Relaxed structures from a DFT study of a free-standing (001) film of 8 cation layers cut from polar orthorhombic (Pca21) ZrO2; polar axis c, 1×2 cell, with 1 × (O²⁻ added on the positive face and O²⁻ taken off on the negative face) per 53 Å² cell

They can include metastable forms, forms that only their symmetry keeps from distorting, and reference structures, such as a clean host or a free molecule. Many lattices were held, and may come from another functional. Learned potentials proposed many of the starting structures, and made any amorphous part.

A film (64 O and 32 Zr atoms), relaxed in r2SCAN+rVV10:
96
Lattice="5.0622 0 0 0 10.5463 0 0 0 34.3" pbc="T T F"
O 2.66 7.107 6.999
O 2.799 3.878 7.144
O 0.058 1.677 7.599
Zr 1.85 5.535 7.849
O 5.012 6.017 7.843
O 0.197 9.224 7.778
Zr 4.016 7.754 8.268
Zr 3.856 2.936 8.487
Zr 0.94 0.255 8.684
O 2.501 1.568 9.407
O 2.722 9.407 9.438
O 2.469 6.713 9.523
O 2.43 4.24 9.633
O 4.956 4.145 9.915
O 4.956 1.618 10.132
O 4.81 7.194 10.294
O 0.362 9.824 10.47
Zr 3.613 0.195 10.85
Zr 1.347 2.938 10.818
Zr 3.689 5.501 10.821
Zr 1.478 8.11 10.793
O 2.297 1.387 12.04
O 2.732 4.021 12.125
O 2.315 6.646 12.1
O 2.785 9.266 12.101
O 0.343 3.346 12.662
O 4.684 5.926 12.735
O 4.627 0.68 12.814
O 0.444 8.543 12.841
Zr 3.686 2.473 13.381
Zr 1.357 5.118 13.405
Zr 3.742 7.734 13.383
Zr 1.317 10.362 13.359
O 2.297 1.248 14.626
O 2.75 9.159 14.649
O 2.718 3.875 14.664
O 2.34 6.516 14.658
O 4.659 1.98 15.272
O 0.367 4.59 15.256
O 4.689 7.227 15.281
O 0.39 9.885 15.287
Zr 3.698 0.171 15.892
Zr 1.345 2.797 15.919
Zr 3.703 5.441 15.925
Zr 1.361 8.089 15.905
O 2.329 1.396 17.18
O 2.726 4.039 17.197
O 2.322 6.681 17.193
O 2.738 9.317 17.195
O 4.69 0.682 17.796
O 0.372 3.323 17.789
O 4.68 5.96 17.796
O 0.378 8.596 17.806
Zr 3.707 2.469 18.441
Zr 1.344 5.114 18.45
Zr 3.708 7.75 18.452
Zr 1.355 10.38 18.451
O 2.335 1.238 19.714
O 2.732 3.877 19.729
O 2.323 6.516 19.732
O 2.738 9.142 19.747
O 4.699 1.942 20.309
O 0.353 4.591 20.307
O 4.694 7.239 20.336
O 0.402 9.866 20.383
Zr 3.727 0.17 20.968
Zr 1.357 2.828 20.964
Zr 3.677 5.443 21.002
Zr 1.36 8.049 21.015
O 2.362 1.408 22.23
O 2.699 4.047 22.291
O 2.324 6.694 22.266
O 2.761 9.322 22.294
O 0.335 3.309 22.8
O 4.684 5.992 22.811
O 4.711 0.68 22.888
O 0.396 8.633 23.036
Zr 1.429 10.444 23.444
Zr 3.721 2.493 23.542
Zr 1.223 5.048 23.614
Zr 3.703 7.706 23.576
O 2.32 1.272 24.725
O 2.276 6.471 24.739
O 2.679 3.844 24.8
O 2.655 9.212 24.93
O 4.765 1.851 25.425
O 0.227 4.517 25.441
O 4.668 7.119 25.356
Zr 1.298 7.978 26.018
Zr 3.655 0.293 26.086
Zr 1.554 2.769 26.191
Zr 3.426 5.434 26.159
O 0.237 9.691 26.351
O 2.451 6.996 27.216
O 2.485 1.281 27.277
O 2.49 4.128 27.301

A film (64 O and 32 Zr atoms), relaxed in r2SCAN+rVV10:
96
Lattice="5.0622 0 0 0 10.5463 0 0 0 34.3" pbc="T T F"
O 2.297 0.959 7.022
O 1.988 4.059 7.075
O 5.045 9.172 7.411
O 4.654 6.285 7.86
Zr 3.007 2.525 7.959
Zr 0.958 0.164 8.207
O 4.852 1.818 8.169
Zr 1.211 5.259 8.401
Zr 4.009 8.052 8.625
O 2.498 9.366 9.348
O 2.303 6.73 9.363
O 2.143 1.45 9.599
O 2.638 4.001 9.555
O 0.052 9.8 10.049
O 0.255 4.574 10.123
O 4.678 7.277 10.39
Zr 3.541 0.328 10.838
Zr 3.595 5.445 10.789
Zr 1.389 8.213 10.837
O 4.466 2.096 10.992
Zr 1.262 2.884 10.952
O 2.298 6.711 12.011
O 2.723 9.344 12.017
O 2.146 1.367 12.148
O 2.674 4.086 12.088
O 4.645 5.928 12.708
O 0.42 8.614 12.708
O 0.452 3.37 12.932
O 4.539 0.542 12.974
Zr 3.745 2.453 13.306
Zr 3.743 7.757 13.325
Zr 1.347 5.18 13.427
Zr 1.322 10.408 13.449
O 2.816 3.917 14.616
O 2.394 6.564 14.614
O 2.765 9.165 14.608
O 2.348 1.29 14.65
O 4.758 7.255 15.173
O 4.716 2.006 15.278
O 0.478 4.675 15.329
O 0.448 9.888 15.338
Zr 3.748 0.216 15.876
Zr 1.414 2.837 15.881
Zr 3.754 5.459 15.889
Zr 1.409 8.09 15.914
O 2.38 1.42 17.167
O 2.799 4.058 17.168
O 2.396 6.691 17.16
O 2.803 9.332 17.168
O 4.737 0.692 17.789
O 0.442 3.334 17.783
O 4.747 5.996 17.758
O 0.448 8.599 17.806
Zr 3.769 2.488 18.421
Zr 1.397 5.125 18.418
Zr 3.766 7.769 18.44
Zr 1.415 10.402 18.43
O 2.391 1.258 19.696
O 2.789 3.898 19.704
O 2.377 6.535 19.702
O 2.794 9.164 19.726
O 4.753 1.964 20.295
O 0.408 4.614 20.28
O 4.745 7.26 20.319
O 0.458 9.887 20.363
Zr 3.783 0.19 20.948
Zr 1.413 2.85 20.94
Zr 3.73 5.461 20.978
Zr 1.415 8.07 20.991
O 2.417 1.429 22.21
O 2.379 6.714 22.24
O 2.754 4.068 22.267
O 2.816 9.342 22.271
O 0.391 3.332 22.777
O 4.738 6.011 22.789
O 4.766 0.699 22.871
O 0.452 8.652 23.011
Zr 1.486 10.465 23.423
Zr 3.777 2.515 23.519
Zr 1.278 5.071 23.592
Zr 3.759 7.728 23.55
O 2.378 1.293 24.704
O 2.335 6.493 24.715
O 2.737 3.866 24.776
O 2.714 9.232 24.905
O 4.727 7.14 25.331
O 4.824 1.875 25.403
O 0.286 4.539 25.42
Zr 1.358 7.997 25.994
Zr 3.715 0.316 26.062
Zr 3.486 5.455 26.135
Zr 1.614 2.791 26.17
O 0.298 9.713 26.321
O 2.509 7.016 27.193
O 2.547 1.304 27.255
O 2.552 4.148 27.278

A film (64 O and 32 Zr atoms), relaxed in r2SCAN+rVV10:
96
Lattice="5.0622 0 0 0 10.5463 0 0 0 34.3" pbc="T T F"
O 2.666 7.106 7.001
O 2.803 3.876 7.146
O 0.062 1.674 7.6
O 5.017 6.015 7.846
O 0.205 9.221 7.78
Zr 1.855 5.534 7.851
Zr 4.022 7.753 8.27
Zr 3.862 2.936 8.489
Zr 0.946 0.253 8.685
O 2.507 1.568 9.409
O 2.728 9.407 9.44
O 2.474 6.713 9.525
O 2.436 4.24 9.635
O 4.961 4.145 9.918
O 4.962 1.618 10.134
O 4.816 7.194 10.297
O 0.367 9.824 10.472
Zr 1.352 2.938 10.82
Zr 3.695 5.501 10.823
Zr 1.483 8.111 10.795
Zr 3.618 0.196 10.852
O 2.302 1.387 12.043
O 2.737 4.021 12.127
O 2.32 6.646 12.102
O 2.79 9.267 12.103
O 0.348 3.347 12.664
O 4.689 5.926 12.737
O 4.633 0.682 12.814
O 0.449 8.544 12.843
Zr 3.691 2.473 13.384
Zr 1.363 5.118 13.408
Zr 3.747 7.735 13.384
Zr 1.321 10.363 13.361
O 2.302 1.249 14.629
O 2.724 3.876 14.666
O 2.346 6.516 14.658
O 2.755 9.16 14.652
O 4.665 1.981 15.273
O 0.373 4.591 15.261
O 4.696 7.227 15.282
O 0.394 9.887 15.289
Zr 3.701 0.174 15.895
Zr 1.35 2.797 15.922
Zr 3.709 5.442 15.928
Zr 1.367 8.09 15.905
O 2.333 1.399 17.185
O 2.732 4.039 17.198
O 2.329 6.683 17.192
O 2.743 9.319 17.201
O 4.695 0.689 17.795
O 0.376 3.323 17.797
O 4.684 5.962 17.802
O 0.382 8.596 17.803
Zr 3.711 2.47 18.447
Zr 1.351 5.115 18.452
Zr 3.712 7.755 18.453
Zr 1.35 10.38 18.455
O 2.335 1.238 19.719
O 2.739 3.879 19.726
O 2.331 6.52 19.726
O 2.739 9.149 19.756
O 4.689 1.949 20.342
O 0.367 4.592 20.311
O 4.699 7.242 20.339
O 0.38 9.869 20.365
Zr 3.703 0.167 20.996
Zr 1.367 2.811 20.964
Zr 3.695 5.45 20.984
Zr 1.369 8.07 21.011
O 2.345 1.41 22.247
O 2.726 4.05 22.273
O 2.345 6.69 22.257
O 2.751 9.331 22.322
O 0.376 3.323 22.815
O 4.703 5.977 22.822
O 4.703 0.678 22.927
O 0.424 8.601 22.96
Zr 3.727 2.52 23.483
Zr 3.742 7.73 23.532
Zr 1.265 5.061 23.588
Zr 1.364 10.399 23.576
O 2.399 1.309 24.717
O 2.342 6.49 24.721
O 2.744 3.878 24.785
O 2.833 9.181 24.905
O 4.825 1.964 25.429
O 4.731 7.153 25.372
O 0.319 4.577 25.471
O 0.471 9.85 25.632
Zr 3.749 0.352 25.947
Zr 1.413 7.95 25.917
Zr 3.523 5.44 26.138
Zr 1.642 2.792 26.191
O 2.578 1.246 27.236
O 2.52 7.031 27.196
O 2.605 4.132 27.299
